Relaxed structures from a DFT study of interstitial H near the interface of amorphous SiO2 on amorphous InGaZnO4 (model 2)

They can include metastable forms and reference structures, such as a clean host or a free molecule. Learned potentials proposed many of the starting structures, and made any amorphous part.

A periodic cell (Ga20HIn20O150Si35Zn20, charge +1), relaxed in r2SCAN:
246
Lattice="11 0 0 0 11 0 0 0 26.7144" pbc="T T T"
In 8.392 5.808 0.123
In 0.021 9.017 0.094
O 7.002 1.448 0.161
O 3.515 9.066 0.161
Zn 9.03 1.146 0.257
O 7.25 3.963 0.527
Zn 10.7 3.529 0.629
O 6.695 6.944 0.743
O 6.806 9.526 0.951
O 9.76 10.526 0.993
Ga 2.548 10.532 1.128
Zn 5.96 0.254 1.176
Zn 2.672 7.568 1.269
O 9.727 7.775 1.278
O 3.962 6.239 1.695
O 4.227 0.043 1.831
O 9.526 2.401 1.791
Zn 2.328 2.555 1.757
O 1.443 9.177 1.825
O 0.997 4.076 2.026
O 9.066 5.315 2.106
O 1.613 0.85 2.166
In 8.505 9.209 2.283
Zn 10.7 6.536 2.372
Zn 10.557 0.723 2.466
In 7.881 3.426 2.593
In 5.719 6.657 2.607
O 3.544 3.336 2.947
O 1.483 6.832 2.942
In 2.839 5.246 3.204
O 6.575 1.949 3.299
O 7.471 7.628 3.465
Ga 4.542 10.244 3.498
O 8.928 10.812 3.538
O 6.74 5.052 3.647
Ga 1.612 8.581 3.658
O 3.516 8.738 3.717
In 0.053 3.611 3.819
O 6.349 10.181 3.763
Ga 8.482 5.966 3.857
Zn 4.802 2.383 4.017
Zn 1.901 0.827 4.295
O 0.146 1.635 4.255
Ga 7.341 0.659 4.438
O 9.127 4.059 4.408
O 4.432 6.255 4.424
O 10.066 6.721 4.425
O 3.843 0.623 4.507
O 0.898 10.01 4.627
O 1.539 4.638 5.08
Zn 6.877 8.672 5.125
Zn 10.066 0.088 5.162
Ga 5.716 5.136 5.341
Ga 3.706 7.71 5.467
O 8.614 1.349 5.64
O 4.554 3.633 5.587
O 1.779 7.773 5.552
O 5.02 9.011 5.966
Ga 2.756 3.611 6.139
In 0.235 6.334 6.134
O 6.643 6.729 6.127
O 8.304 9.57 6.099
O 6.165 0.965 6.224
O 2.341 1.796 6.284
In 9.02 3.246 6.422
O 7.025 4.221 6.417
In 4.293 0.073 6.523
Ga 1.073 9.48 6.474
O 10.967 10.97 6.941
O 3.972 6.664 7.034
O 9.538 5.308 7.123
Zn 7.851 0.387 7.289
Zn 6.139 2.681 7.274
Ga 7.721 5.791 7.332
O 2.679 9.879 7.264
Ga 0.874 1.482 7.423
O 10.875 3.02 7.419
O 10.855 8.314 7.447
Zn 5.559 7.745 7.496
Ga 9.036 8.834 7.581
O 2.799 4.108 7.898
O 8.034 2.264 8.132
O 1.058 6.091 8.186
Ga 2.963 5.945 8.366
O 8.189 7.4 8.365
O 4.41 0.617 8.587
Zn 10.991 4.503 8.673
O 8.362 10.125 8.785
Zn 3.328 2.499 8.871
O 5.394 3.058 9.008
O 1.653 1.431 9.095
O 7.182 5.237 9.079
O 5.407 8.736 9.058
Ga 0.654 7.81 9.229
In 3.526 9.71 9.173
O 2.566 7.741 9.547
Ga 8.594 2.7 9.809
O 4.155 5.746 9.814
Ga 8.705 6.171 9.822
Ga 5.641 4.639 9.925
O 0.501 9.57 10.033
Zn 9.835 10.569 10.005
O 9.947 1.503 10.184
O 9.488 4.382 10.15
O 10.323 7.062 10.243
In 7.031 8.948 10.294
In 5.265 1.332 10.427
Ga 0.681 1.991 10.527
O 1.037 3.808 10.846
O 3.68 2.631 10.852
O 7.346 2.16 11.098
Ga 3.692 7.084 11.123
O 3.492 10.597 11.058
O 7.878 7.124 11.187
O 6.1 10.623 11.32
O 8.738 9.739 11.519
Ga 2.736 3.91 11.661
In 1.567 10.117 11.74
O 5.889 4.741 11.762
Zn 10.578 4.68 11.91
O 5.297 7.86 11.866
O 0.906 1.101 12.109
O 2.971 5.688 12.232
In 9.658 7.948 12.247
O 2.704 8.27 12.276
In 7.665 0.412 12.413
Zn 6.91 3.386 12.669
In 4.408 9.65 12.744
In 6.684 6.416 12.771
O 10.768 6.299 12.864
Zn 1.458 7.047 13.151
O 0.301 9.066 13.306
O 2.608 3.418 13.441
O 6.214 1.814 13.486
O 8.07 4.73 13.538
O 10.342 3.46 13.614
O 8.162 7.582 13.846
O 2.445 10.493 13.803
O 8.98 0.723 13.873
In 0.963 2.106 13.895
In 3.478 5.096 14.243
O 5.594 10.454 14.211
O 5.285 6.236 14.426
Si 1.14 9.858 14.484
Si 9.172 4.093 14.572
Si 5.632 0.974 14.753
O 0.176 0.073 15.012
O 2.172 6.505 15.071
O 4.182 1.549 15.219
Si 9.535 10.984 15.159
Si 8.169 8.113 15.369
O 8.985 9.493 15.369
O 8.305 3.034 15.452
O 1.658 2.465 15.749
O 9.85 5.019 15.749
Si 5.306 7.249 15.723
O 4.026 8.24 15.655
O 6.607 8.164 15.829
O 1.434 8.92 15.765
Si 2.513 7.763 16.046
O 6.609 1.136 16.058
Si 3.193 2.427 16.116
O 3.898 4.003 16.146
O 9.203 0.788 16.519
Si 7.991 1.854 16.5
O 8.857 7.239 16.532
O 5.119 6.234 16.98
Si 9.392 5.828 17.07
Si 4.662 4.752 17.422
O 2.513 7.483 17.632
O 3.229 1.977 17.663
O 5.918 3.891 17.88
O 8.244 5.068 17.929
O 7.973 2.415 18.021
O 10.56 6.154 18.157
O 0.803 0.787 18.372
Si 7.403 3.828 18.525
O 3.641 4.839 18.651
Si 2.073 1.788 18.759
Si 2.555 7.908 19.183
O 9.921 9.769 19.237
O 1.423 3.18 19.258
O 2.964 9.451 19.432
Si 10.904 0.082 19.515
Si 10.872 6.507 19.701
O 1.105 7.541 19.796
O 2.921 1.079 19.952
O 3.632 7.052 20.017
O 7.373 3.877 20.142
Si 3.804 5.456 20.143
O 9.928 1.139 20.286
O 9.675 7.403 20.431
O 0.143 5.128 20.511
Si 2.575 10.609 20.505
Si 9.437 8.979 20.58
O 0.966 10.541 20.633
Si 1.287 3.974 20.662
O 5.276 5.283 20.723
H 7.157 8.262 20.863
O 2.676 4.731 21.036
O 7.726 9.033 21.014
Si 6.496 4.466 21.375
Si 9.412 0.634 21.735
O 7.777 0.554 21.805
O 1.006 2.845 21.783
O 9.78 9.992 21.811
O 3.255 10.454 21.933
O 7.339 5.521 22.241
O 5.87 3.274 22.26
O 5.7 9.832 22.372
Si 7.258 10.13 22.37
O 10.034 1.528 22.9
Si 4.406 10.605 23.031
Si 0.459 2.282 23.189
O 4.945 1.089 23.335
O 8.648 7.528 23.328
O 9.641 5.157 23.397
Si 8.231 5.951 23.53
Si 5.321 2.635 23.624
O 7.942 9.901 23.792
O 1.365 1.237 24.041
O 3.949 3.322 24.189
O 0.397 3.511 24.201
O 0.983 6.013 24.293
Si 8.88 8.703 24.435
O 3.864 9.926 24.367
Si 10.775 4.952 24.511
O 6.479 2.819 24.75
O 3.255 7.358 24.82
O 10.36 9.091 24.835
O 7.554 5.686 24.935
Si 2.094 6.381 25.413
Si 4.003 8.684 25.398
O 5.6 8.409 25.459
Si 1.202 1.277 25.679
Si 3.476 3.514 25.731
O 8.15 8.251 25.817
O 2.793 4.962 25.913
O 10.221 4.939 26.051
O 10.779 1.848 26.194
O 2.374 2.375 26.257
O 1.54 10.817 26.272
Si 6.388 2.903 26.38
O 1.33 7.15 26.608
Si 6.728 8.312 26.587
O 4.779 3.162 26.666

A periodic cell (Ga20HIn20O150Si35Zn20, charge +1), relaxed in r2SCAN:
246
Lattice="11 0 0 0 11 0 0 0 26.7144" pbc="T T T"
O 6.964 1.458 0.125
In 8.408 5.818 0.145
In 10.96 9.004 0.072
Zn 8.987 1.134 0.25
O 3.44 9.003 0.174
Zn 10.681 3.485 0.639
O 7.206 3.977 0.563
O 6.69 6.946 0.728
O 6.718 9.508 0.928
Zn 5.865 0.231 1.026
O 9.701 10.505 0.989
Ga 2.495 10.491 1.124
Zn 2.589 7.511 1.243
O 9.653 7.74 1.236
O 3.932 6.234 1.702
O 4.184 0.028 1.797
O 9.487 2.376 1.797
Zn 2.3 2.526 1.77
O 1.37 9.149 1.822
O 0.977 4.046 2.025
O 9.064 5.301 2.123
O 1.578 0.822 2.165
In 8.434 9.211 2.255
Zn 10.666 6.56 2.372
Zn 10.52 0.703 2.465
In 7.861 3.428 2.603
In 5.7 6.656 2.587
O 1.455 6.817 2.943
O 3.512 3.32 2.959
In 2.825 5.236 3.212
O 6.563 1.972 3.338
O 7.446 7.631 3.458
Ga 4.529 10.253 3.47
O 8.911 10.792 3.54
O 6.726 5.063 3.656
Ga 1.59 8.577 3.654
O 3.49 8.753 3.714
In 0.035 3.607 3.822
O 6.332 10.178 3.766
Ga 8.463 5.971 3.864
Zn 4.789 2.391 4.027
Zn 1.883 0.82 4.287
O 0.131 1.632 4.258
Ga 7.332 0.656 4.428
O 9.115 4.065 4.421
O 4.42 6.263 4.424
O 10.042 6.738 4.431
O 3.827 0.624 4.492
O 0.878 10.008 4.632
O 1.521 4.639 5.087
Zn 6.859 8.676 5.124
Zn 10.054 0.086 5.163
Ga 5.704 5.149 5.349
Ga 3.692 7.718 5.46
O 1.763 7.775 5.55
O 8.599 1.342 5.641
O 4.539 3.647 5.593
O 5.002 9.016 5.968
Ga 2.744 3.613 6.145
In 0.223 6.341 6.131
O 6.635 6.737 6.145
O 8.283 9.565 6.112
O 6.148 0.97 6.239
O 2.337 1.796 6.293
In 9.003 3.244 6.421
O 7.011 4.23 6.434
In 4.273 0.084 6.514
Ga 1.06 9.485 6.477
O 3.957 6.673 7.034
O 10.957 10.976 6.951
O 9.528 5.317 7.132
Zn 7.834 0.383 7.287
Zn 6.126 2.684 7.284
O 2.665 9.887 7.266
Ga 0.869 1.488 7.432
O 10.861 3.021 7.419
Ga 7.708 5.794 7.354
Zn 5.539 7.76 7.497
O 10.848 8.323 7.462
Ga 9.026 8.834 7.589
O 2.783 4.112 7.905
O 8.033 2.267 8.134
O 1.054 6.106 8.192
Ga 2.957 5.947 8.367
O 8.182 7.406 8.394
O 4.392 0.632 8.588
Zn 10.974 4.521 8.647
O 8.366 10.134 8.793
Zn 3.318 2.516 8.895
O 5.384 3.069 9.02
O 1.637 1.454 9.113
O 7.185 5.237 9.109
O 5.403 8.753 9.061
Ga 0.656 7.822 9.241
In 3.518 9.725 9.172
O 2.569 7.756 9.558
Ga 8.603 2.718 9.802
O 4.148 5.753 9.819
Ga 8.711 6.179 9.843
Ga 5.633 4.647 9.945
Zn 9.859 10.575 9.986
O 9.507 4.394 10.15
O 0.526 9.586 10.053
O 9.94 1.511 10.225
O 10.328 7.079 10.264
In 7.039 8.945 10.293
In 5.258 1.33 10.427
Ga 0.677 2.014 10.554
O 3.691 2.653 10.882
O 1.056 3.823 10.879
O 7.344 2.188 11.08
Ga 3.695 7.107 11.118
O 3.507 10.628 11.057
O 7.889 7.128 11.219
O 6.128 10.633 11.32
O 8.766 9.741 11.513
Ga 2.753 3.938 11.693
O 5.861 4.77 11.792
O 5.313 7.873 11.849
In 1.584 10.148 11.766
Zn 10.607 4.707 11.913
O 0.925 1.127 12.135
O 2.973 5.731 12.242
In 9.664 7.959 12.272
O 2.729 8.307 12.288
In 7.732 0.445 12.359
Zn 6.878 3.391 12.655
In 4.445 9.674 12.718
In 6.683 6.441 12.802
O 10.79 6.317 12.886
Zn 1.458 7.122 13.182
O 0.331 9.07 13.358
O 6.279 1.776 13.462
O 2.612 3.493 13.485
O 8.051 4.719 13.536
O 10.323 3.423 13.581
O 2.459 10.528 13.823
O 8.958 0.682 13.906
In 0.994 2.136 13.925
O 8.175 7.592 13.888
O 5.568 10.438 14.241
In 3.479 5.202 14.254
Si 9.157 4.054 14.54
O 5.266 6.377 14.463
Si 1.162 9.901 14.521
Si 5.665 0.968 14.733
O 0.187 0.121 15.023
O 4.235 1.634 15.129
O 2.191 6.597 15.143
Si 9.549 10.981 15.191
Si 8.214 8.111 15.418
O 9.063 9.471 15.435
O 8.301 3.022 15.462
O 9.876 4.982 15.685
O 1.728 2.498 15.774
Si 5.324 7.339 15.8
O 1.452 9.006 15.836
O 6.659 8.204 15.902
O 4.032 8.318 15.852
O 6.613 1.122 16.06
Si 3.282 2.509 16.059
O 3.958 4.096 16.116
Si 2.504 7.835 16.149
O 9.212 0.794 16.548
Si 7.985 1.846 16.519
O 8.919 7.195 16.551
Si 9.461 5.765 17.021
O 5.146 6.299 17.036
Si 4.691 4.811 17.433
O 3.437 2.085 17.61
O 2.376 7.544 17.754
O 5.958 3.968 17.884
O 7.943 2.414 18.037
O 8.373 5.023 17.966
O 10.749 5.99 18.03
O 1.048 0.831 18.179
Si 7.427 3.845 18.548
O 3.644 4.888 18.647
Si 2.279 1.813 18.674
O 10.46 9.658 18.812
Si 0.078 0.127 19.247
O 1.522 3.134 19.22
Si 2.445 7.96 19.297
Si 10.825 6.314 19.594
O 2.98 9.431 19.597
O 3.132 1.089 19.856
O 0.834 7.737 19.89
O 9.877 0.944 19.953
O 9.576 7.26 20.084
Si 10.29 8.727 20.132
O 7.36 3.928 20.163
Si 3.765 5.403 20.18
O 3.264 6.935 20.193
O 0.288 5.074 20.482
Si 2.657 10.722 20.55
O 1.043 10.765 20.536
Si 1.37 3.836 20.663
O 5.263 5.367 20.7
O 2.776 4.51 21.088
O 7.377 8.694 21.147
Si 9.424 0.302 21.393
Si 6.456 4.516 21.383
O 9.925 9.677 21.371
O 7.816 0.224 21.482
H 7.385 7.784 21.457
O 0.988 2.706 21.727
O 3.195 10.631 22.029
Si 7.194 9.895 22.218
O 5.803 3.318 22.25
O 7.268 5.563 22.283
O 5.625 9.967 22.514
O 10.077 1.161 22.592
Si 0.346 2.06 23.071
Si 4.356 10.7 23.148
O 9.578 5.124 23.361
O 8.679 7.488 23.353
O 4.821 1.196 23.508
Si 8.203 5.951 23.562
O 8.008 9.895 23.628
Si 5.271 2.734 23.655
O 1.292 1.143 24.022
O 0.081 3.289 24.053
O 3.925 3.479 24.21
O 0.979 5.766 24.285
Si 8.862 8.731 24.383
O 3.768 9.939 24.43
Si 10.69 4.786 24.463
O 6.453 2.932 24.757
O 3.136 7.331 24.807
O 10.345 9.093 24.817
O 7.545 5.701 24.978
Si 2.013 6.308 25.415
Si 3.912 8.646 25.395
O 5.507 8.347 25.45
Si 1.162 1.241 25.658
Si 3.439 3.524 25.757
O 8.084 8.341 25.765
O 10.167 4.82 26.014
O 2.754 4.957 26.025
O 10.754 1.806 26.215
O 2.334 2.356 26.202
O 1.502 10.789 26.273
Si 6.357 2.933 26.387
Si 6.675 8.3 26.545
O 1.221 7.098 26.581
O 4.738 3.128 26.682

A periodic cell (Ga20HIn20O150Si35Zn20, net moment 1 μB), relaxed in r2SCAN:
246
Lattice="11 0 0 0 11 0 0 0 26.7144" pbc="T T T"
In 8.368 5.836 0.128
In 0.014 9.03 0.074
O 3.475 9.052 0.126
Zn 9.019 1.131 0.246
O 6.997 1.456 0.235
O 7.228 3.989 0.521
Zn 10.68 3.521 0.615
O 6.675 6.969 0.718
O 6.823 9.565 0.92
O 9.761 10.519 0.992
Ga 2.556 10.526 1.11
Zn 2.643 7.554 1.237
O 9.701 7.744 1.214
Zn 6.072 0.326 1.474
Zn 2.32 2.542 1.742
O 3.932 6.223 1.662
O 4.227 0.007 1.825
O 9.511 2.391 1.772
O 1.427 9.171 1.798
O 0.987 4.056 1.994
O 1.607 0.841 2.146
O 9.051 5.301 2.088
In 8.498 9.18 2.261
Zn 10.664 6.528 2.36
Zn 10.548 0.713 2.452
In 7.861 3.403 2.578
In 5.688 6.64 2.58
O 3.565 3.332 2.893
O 1.454 6.817 2.904
O 6.542 1.861 3.208
In 2.815 5.228 3.178
O 7.447 7.606 3.439
Ga 4.489 10.201 3.49
O 8.893 10.787 3.524
O 6.709 5.022 3.616
Ga 1.577 8.56 3.634
O 3.48 8.694 3.694
O 6.313 10.167 3.705
In 0.033 3.605 3.801
Ga 8.454 5.944 3.846
Zn 4.772 2.348 3.989
O 0.12 1.62 4.226
Zn 1.875 0.81 4.28
Ga 7.313 0.622 4.441
O 9.092 4.042 4.384
O 4.406 6.227 4.405
O 10.035 6.717 4.403
O 3.816 0.598 4.492
O 0.87 9.994 4.603
Zn 10.045 0.076 5.138
O 1.535 4.621 5.05
Zn 6.853 8.642 5.095
Ga 5.693 5.109 5.314
Ga 3.676 7.682 5.448
O 1.751 7.756 5.529
O 8.594 1.339 5.616
O 4.544 3.592 5.564
O 4.995 8.993 5.926
Ga 2.741 3.588 6.114
In 0.213 6.312 6.111
O 6.619 6.71 6.101
O 8.262 9.559 6.08
O 6.147 0.942 6.184
O 2.314 1.775 6.262
In 9.001 3.233 6.405
O 7.001 4.203 6.397
In 4.268 0.053 6.505
Ga 1.047 9.46 6.454
O 10.94 10.953 6.92
O 3.949 6.654 7.023
O 9.511 5.292 7.115
O 2.653 9.858 7.245
Zn 7.832 0.376 7.274
Zn 6.109 2.664 7.25
Ga 7.692 5.776 7.315
Ga 0.851 1.464 7.406
O 10.853 3.002 7.408
O 10.83 8.297 7.43
Zn 5.538 7.737 7.471
Ga 9.011 8.819 7.555
O 2.787 4.087 7.874
O 8.008 2.248 8.113
O 1.04 6.077 8.178
Ga 2.942 5.922 8.35
O 8.16 7.39 8.348
O 4.391 0.601 8.565
Zn 10.961 4.494 8.65
O 8.346 10.113 8.766
Zn 3.31 2.48 8.851
O 5.376 3.037 8.993
O 5.387 8.728 9.036
O 1.633 1.411 9.078
O 7.155 5.225 9.065
Ga 0.634 7.793 9.212
In 3.501 9.694 9.156
O 2.549 7.727 9.543
Ga 8.571 2.689 9.789
O 4.125 5.72 9.807
Ga 8.681 6.16 9.802
Ga 5.617 4.619 9.91
O 0.489 9.554 10.017
Zn 9.827 10.555 9.976
O 9.463 4.371 10.137
O 9.924 1.49 10.167
O 10.302 7.048 10.231
In 7.019 8.94 10.265
In 5.239 1.308 10.414
Ga 0.659 1.98 10.506
O 3.655 2.617 10.834
O 1.015 3.794 10.836
O 3.48 10.59 11.043
O 7.329 2.152 11.086
Ga 3.664 7.074 11.106
O 7.857 7.115 11.17
O 6.089 10.603 11.319
O 8.733 9.732 11.501
Ga 2.72 3.905 11.638
In 1.553 10.105 11.725
O 5.861 4.725 11.752
Zn 10.558 4.679 11.883
O 5.271 7.84 11.854
O 0.88 1.085 12.087
O 2.939 5.683 12.22
In 9.641 7.937 12.224
O 2.687 8.266 12.273
In 7.671 0.409 12.382
Zn 6.886 3.373 12.654
In 6.661 6.405 12.749
In 4.404 9.642 12.723
O 10.746 6.288 12.858
Zn 1.435 7.045 13.14
O 0.285 9.051 13.305
O 2.6 3.405 13.422
O 6.197 1.797 13.478
O 8.047 4.722 13.528
O 10.323 3.452 13.597
O 8.137 7.576 13.825
O 2.424 10.496 13.792
O 8.967 0.739 13.86
In 0.947 2.099 13.863
In 3.458 5.089 14.221
O 5.564 10.437 14.22
O 5.27 6.22 14.421
Si 1.126 9.851 14.474
Si 9.157 4.088 14.552
Si 5.611 0.961 14.743
O 0.157 0.061 15.004
O 2.158 6.496 15.074
Si 9.518 10.985 15.139
O 4.161 1.538 15.213
Si 8.152 8.111 15.344
O 8.943 9.503 15.336
O 8.288 3.038 15.446
O 1.627 2.462 15.723
O 9.846 5.012 15.729
Si 5.291 7.234 15.714
O 4.016 8.23 15.652
O 6.599 8.134 15.832
O 1.428 8.918 15.759
Si 2.502 7.758 16.042
O 6.588 1.138 16.051
Si 3.159 2.409 16.102
O 3.872 3.984 16.14
O 9.186 0.784 16.503
Si 7.976 1.846 16.478
O 8.881 7.252 16.495
Si 9.399 5.841 17.039
O 5.092 6.218 16.974
Si 4.634 4.737 17.404
O 3.172 1.947 17.645
O 2.505 7.483 17.63
O 5.897 3.89 17.882
O 8.225 5.089 17.882
O 7.964 2.421 18.001
O 10.55 6.149 18.144
O 0.75 0.745 18.368
Si 7.401 3.842 18.463
O 3.622 4.808 18.643
Si 2.012 1.75 18.739
O 1.373 3.158 19.225
Si 2.542 7.905 19.184
O 9.864 9.729 19.242
O 2.976 9.435 19.448
Si 10.854 0.022 19.522
Si 10.842 6.516 19.695
O 1.096 7.522 19.791
O 2.878 1.07 19.935
O 3.61 7.023 20.012
O 7.389 3.928 20.1
Si 3.745 5.434 20.128
O 9.916 1.109 20.297
O 9.646 7.373 20.433
O 0.104 5.115 20.49
Si 2.549 10.599 20.505
Si 1.232 3.945 20.631
Si 9.29 8.96 20.591
O 0.95 10.493 20.607
O 5.217 5.237 20.746
O 2.629 4.696 21.016
O 7.694 8.963 20.995
Si 6.466 4.441 21.298
H 7.545 6.469 21.51
Si 9.379 0.575 21.739
O 7.75 0.513 21.786
O 0.959 2.82 21.753
O 9.807 9.963 21.808
O 3.197 10.49 21.951
O 7.38 5.699 22.093
Si 7.227 10.009 22.201
O 5.64 9.845 22.297
O 6.058 3.368 22.376
O 9.996 1.505 22.896
Si 4.406 10.63 22.99
O 4.936 1.141 23.235
Si 0.426 2.242 23.162
O 9.6 5.051 23.363
O 8.785 7.485 23.357
Si 8.305 5.972 23.593
Si 5.367 2.628 23.652
O 7.844 9.809 23.692
O 1.349 1.214 24.012
O 4.005 3.36 24.169
O 0.407 3.487 24.168
O 0.936 6.007 24.252
Si 8.853 8.754 24.408
O 3.89 9.987 24.363
Si 10.767 4.91 24.487
O 3.209 7.405 24.748
O 6.501 2.746 24.795
O 10.304 9.211 24.84
O 7.486 5.646 24.88
Si 2.071 6.404 25.353
O 5.569 8.398 25.446
Si 3.983 8.713 25.362
Si 1.199 1.28 25.652
Si 3.479 3.535 25.703
O 2.788 4.988 25.839
O 8.115 8.228 25.765
O 10.169 4.923 26.005
O 10.774 1.848 26.171
O 2.372 2.393 26.199
O 1.544 10.829 26.256
Si 6.377 2.885 26.42
O 1.304 7.155 26.553
Si 6.707 8.349 26.57
O 4.766 3.184 26.656

A periodic cell (Ga20HIn20O150Si35Zn20, charge +1), relaxed in HSE06:
246
Lattice="11 0 0 0 11 0 0 0 26.7144" pbc="T T T"
O 6.937 1.419 0.111
In 0.01 9.026 0.086
O 3.504 9.049 0.103
Zn 8.996 1.131 0.226
In 8.384 5.724 0.153
O 7.223 3.918 0.54
Zn 10.703 3.472 0.659
O 6.726 6.89 0.733
O 6.832 9.464 0.849
Zn 5.876 0.126 0.963
O 9.737 10.514 0.964
Ga 2.533 10.521 1.11
Zn 2.675 7.564 1.237
O 9.72 7.789 1.262
O 3.98 6.258 1.707
O 9.47 2.361 1.752
Zn 2.328 2.556 1.775
O 1.447 9.165 1.809
O 4.224 10.998 1.798
O 0.972 4.048 2.049
O 9.071 5.301 2.105
O 1.621 0.841 2.151
In 8.493 9.213 2.259
Zn 10.545 0.729 2.449
Zn 10.703 6.56 2.368
In 7.893 3.41 2.619
In 5.737 6.646 2.608
O 1.5 6.834 2.929
O 3.533 3.356 2.965
In 2.862 5.268 3.213
O 6.593 1.998 3.38
O 7.476 7.63 3.441
Ga 4.555 10.262 3.489
O 8.932 10.796 3.521
O 6.76 5.065 3.652
Ga 1.639 8.585 3.651
O 3.531 8.755 3.719
O 6.359 10.184 3.75
Ga 8.493 5.963 3.847
In 0.091 3.624 3.874
Zn 4.8 2.403 4.037
O 0.146 1.639 4.221
Zn 1.901 0.823 4.301
Ga 7.352 0.655 4.43
O 9.149 4.049 4.395
O 4.447 6.267 4.421
O 10.077 6.706 4.41
O 3.856 0.624 4.513
O 0.916 10.007 4.619
O 1.555 4.665 5.084
Zn 6.89 8.678 5.119
Zn 10.074 0.089 5.153
Ga 5.731 5.148 5.345
Ga 3.719 7.721 5.467
O 1.79 7.784 5.54
O 8.617 1.338 5.638
O 4.559 3.667 5.593
O 5.034 9.015 5.962
Ga 2.769 3.639 6.149
In 0.242 6.37 6.13
O 6.644 6.725 6.129
O 8.32 9.566 6.095
O 6.17 0.963 6.247
O 2.328 1.836 6.261
In 9.007 3.238 6.406
O 7.041 4.224 6.415
In 4.318 0.064 6.531
Ga 1.096 9.499 6.472
O 0.001 10.991 6.919
O 3.962 6.69 7.039
O 9.546 5.317 7.082
Zn 7.857 0.388 7.293
Zn 6.155 2.689 7.291
Ga 7.735 5.794 7.328
O 2.702 9.888 7.266
Ga 0.878 1.514 7.414
O 10.861 3.035 7.38
O 10.871 8.339 7.44
Zn 5.557 7.749 7.5
Ga 9.046 8.84 7.581
O 2.81 4.138 7.901
O 8.045 2.276 8.137
O 1.049 6.109 8.174
O 8.211 7.395 8.338
Ga 2.955 5.974 8.374
O 4.402 0.635 8.593
Zn 10.928 4.541 8.614
O 8.369 10.12 8.783
Zn 3.32 2.532 8.892
O 5.401 3.083 9.02
O 1.636 1.487 9.089
O 7.174 5.269 9.07
O 5.421 8.765 9.051
Ga 0.645 7.832 9.237
In 3.541 9.719 9.18
O 2.554 7.754 9.546
Ga 8.597 2.711 9.818
O 4.156 5.776 9.818
Ga 8.687 6.202 9.827
Ga 5.641 4.67 9.929
O 0.486 9.586 10.048
Zn 9.816 10.584 10.029
O 9.482 4.404 10.131
O 9.95 1.519 10.185
O 10.3 7.096 10.236
In 7.016 8.986 10.307
In 5.275 1.369 10.415
Ga 0.677 2.004 10.543
O 3.698 2.656 10.865
O 1.035 3.8 10.911
O 7.353 2.178 11.109
Ga 3.674 7.087 11.143
O 3.465 10.577 11.058
O 7.853 7.159 11.183
O 6.085 10.663 11.297
O 8.703 9.758 11.529
Ga 2.736 3.906 11.699
In 1.549 10.121 11.747
O 5.925 4.773 11.755
Zn 10.573 4.692 11.926
O 5.271 7.883 11.877
O 0.907 1.109 12.121
O 2.98 5.684 12.249
In 9.63 7.97 12.251
O 2.68 8.27 12.278
In 7.618 0.426 12.434
Zn 6.92 3.413 12.688
In 4.368 9.656 12.749
O 10.746 6.332 12.841
In 6.665 6.447 12.777
Zn 1.431 7.071 13.182
O 0.287 9.075 13.304
O 6.194 1.844 13.492
O 2.613 3.432 13.474
O 10.338 3.48 13.644
O 8.068 4.742 13.589
O 8.139 7.598 13.842
O 2.426 10.489 13.8
O 8.931 0.683 13.891
In 0.954 2.13 13.898
O 5.565 10.488 14.174
In 3.458 5.12 14.268
O 5.265 6.253 14.424
Si 1.119 9.868 14.484
Si 9.172 4.102 14.613
Si 5.61 0.995 14.749
O 0.151 0.079 15.001
O 2.159 6.529 15.084
O 4.17 1.566 15.236
Si 9.515 10.962 15.17
Si 8.147 8.107 15.373
O 9.003 9.459 15.385
O 8.321 3.02 15.474
O 4.013 8.257 15.644
O 1.645 2.461 15.746
Si 5.288 7.265 15.72
O 9.854 5.015 15.801
O 6.582 8.187 15.809
O 1.42 8.935 15.762
O 6.596 1.131 16.042
Si 3.174 2.443 16.125
Si 2.505 7.79 16.055
O 3.87 4.022 16.153
O 9.177 0.759 16.527
Si 7.977 1.832 16.501
O 8.786 7.2 16.531
O 5.098 6.246 16.967
Si 9.37 5.831 17.113
Si 4.652 4.767 17.42
O 2.52 7.525 17.637
O 3.2 2.012 17.672
O 5.916 3.904 17.841
O 7.936 2.384 18.021
O 8.258 5.029 17.966
O 10.494 6.24 18.216
O 0.778 0.834 18.381
Si 7.381 3.801 18.515
O 3.656 4.853 18.664
Si 2.047 1.82 18.77
Si 2.579 7.943 19.19
O 9.916 9.799 19.199
O 1.407 3.219 19.271
O 2.99 9.479 19.445
Si 10.886 0.099 19.517
Si 10.87 6.576 19.75
O 1.138 7.558 19.799
O 2.908 1.113 19.95
O 3.652 7.074 20.01
O 7.315 3.827 20.129
Si 3.798 5.485 20.15
O 9.922 1.153 20.304
O 0.128 5.176 20.537
Si 9.319 9.066 20.534
Si 2.57 10.639 20.5
O 9.749 7.485 20.579
O 0.969 10.556 20.602
Si 1.271 4.016 20.668
O 5.248 5.274 20.764
O 7.723 9.094 20.877
O 2.654 4.78 21.036
Si 6.442 4.4 21.355
Si 9.407 0.631 21.752
O 1.004 2.891 21.796
O 9.827 10.015 21.794
O 7.787 0.566 21.869
O 3.2 10.516 21.953
Si 7.241 10.045 22.133
O 5.818 3.218 22.244
O 5.66 9.905 22.245
O 7.337 5.394 22.258
H 9.386 7.365 22.501
O 10.046 1.544 22.906
Si 4.409 10.604 22.991
Si 0.479 2.265 23.18
O 8.845 7.328 23.317
O 4.896 1.077 23.419
O 9.614 4.945 23.428
Si 5.282 2.619 23.627
Si 8.206 5.703 23.552
O 7.851 9.668 23.604
O 1.368 1.203 24.028
O 3.922 3.34 24.178
O 0.482 3.471 24.238
O 0.892 6.009 24.299
O 3.911 9.861 24.315
Si 8.863 8.713 24.395
Si 10.777 4.862 24.545
O 6.443 2.858 24.744
O 3.195 7.332 24.771
O 10.315 9.124 24.815
O 7.54 5.657 24.955
Si 3.985 8.634 25.347
Si 2.042 6.373 25.388
O 5.562 8.273 25.445
Si 1.193 1.264 25.66
Si 3.439 3.513 25.711
O 8.119 8.141 25.698
O 2.735 4.955 25.892
O 10.194 4.874 26.063
O 10.771 1.823 26.183
O 2.361 2.361 26.245
O 1.522 10.804 26.261
Si 6.343 2.892 26.373
Si 6.725 8.219 26.529
O 1.306 7.157 26.586
O 4.741 3.176 26.653
